Relaxed surfaces of RbPO3 (P21/c)

Miller indices refer to the conventional cell with roughly a = 6.5 Å, b = 4.2 Å, c = 13.2 Å, beta = 113.5°. A slab's termination, or an adsorbate's site, needn't be the most stable one. Unless it was free, the lattice is the bulk crystal's, which may come from another functional.

A (001) slab (12 O, 4 P and 4 Rb atoms), relaxed in r2SCAN:
20
Lattice="4.2339 0 0 0 6.4877 0 0 0 26.0943" pbc="T T F"
O 3.538 0.851 7.967
Rb 2.569 3.52 8.236
O 0.531 5.298 9.015
P 4.186 0.183 9.114
O 1.044 1.24 9.677
O 3.16 0.068 10.383
P 2.097 1.168 10.897
O 2.721 2.522 10.944
Rb 0.567 4.297 11.935
O 1.466 0.603 12.118
O 2.768 4.586 13.976
Rb 3.667 0.891 14.159
O 1.513 2.666 15.15
P 2.137 4.02 15.198
O 1.074 5.121 15.712
O 3.19 3.949 16.417
P 0.048 5.005 16.98
O 3.703 6.378 17.079
Rb 1.665 1.668 17.858
O 0.696 4.338 18.127

A (10-2) slab (24 O, 8 P and 8 Rb atoms), relaxed in r2SCAN:
40
Lattice="4.2339 0 0 0 14.3712 0 0 0 25.379" pbc="T T F"
Rb 3.704 3.674 8.245
Rb 2.647 10.859 8.245
O 1.506 5.472 8.808
O 0.611 12.657 8.808
O 1.521 1.908 8.869
O 0.596 9.093 8.869
O 3.182 0.089 9.227
O 3.169 7.274 9.227
P 2.14 1.089 9.944
P 2.12 6.258 9.909
P 4.211 8.275 9.944
P 4.231 13.443 9.909
O 1.066 0.072 10.598
O 1.051 7.257 10.598
O 2.763 5.525 11.04
O 3.588 12.711 11.04
O 2.793 1.788 11.088
O 3.558 8.974 11.088
Rb 0.629 3.691 12.018
Rb 1.488 10.876 12.018
Rb 3.605 0.134 13.361
Rb 2.746 7.32 13.361
O 1.441 2.037 14.291
O 0.646 5.485 14.339
O 0.676 9.222 14.291
O 1.471 12.671 14.339
O 3.168 3.753 14.781
O 3.183 10.939 14.781
P 2.094 2.736 15.435
P 0.023 9.921 15.435
P 0.003 4.753 15.47
P 2.114 11.939 15.47
O 1.052 3.736 16.152
O 1.065 10.922 16.152
O 2.713 1.917 16.51
O 3.638 9.103 16.51
O 3.622 5.539 16.571
O 2.728 12.724 16.571
Rb 0.53 0.151 17.134
Rb 1.587 7.337 17.134

A (100) slab (24 O, 8 P and 8 Rb atoms), relaxed in r2SCAN:
40
Lattice="4.2339 0 0 0 13.1458 0 0 0 26.015" pbc="T T F"
O 1.544 1.955 7.942
O 0.573 8.528 7.942
Rb 0.646 5.667 8.281
Rb 1.471 12.24 8.281
P 2.195 2.538 9.132
O 2.807 3.9 9.12
P 4.156 9.111 9.132
O 3.544 10.473 9.12
O 3.265 1.424 9.635
O 3.086 7.997 9.635
O 1.149 2.582 10.39
O 0.968 9.155 10.39
P 0.091 1.451 10.849
P 2.026 8.023 10.849
O 0.725 0.101 10.855
O 1.392 6.674 10.855
Rb 3.635 4.881 11.912
Rb 2.716 11.453 11.912
O 3.69 1.969 12.092
O 2.661 8.541 12.092
O 1.573 4.604 13.923
O 0.544 11.177 13.923
Rb 1.518 1.692 14.103
Rb 0.599 8.265 14.103
P 2.208 5.122 15.166
O 2.842 6.472 15.16
P 4.143 11.695 15.166
O 3.509 13.045 15.16
O 3.266 3.991 15.625
O 3.085 10.564 15.625
O 1.148 5.149 16.38
O 0.969 11.722 16.38
O 0.69 2.673 16.895
P 0.078 4.035 16.883
O 1.427 9.246 16.895
P 2.039 10.608 16.883
Rb 2.763 0.906 17.734
Rb 3.588 7.479 17.734
O 3.661 4.618 18.073
O 2.69 11.191 18.073
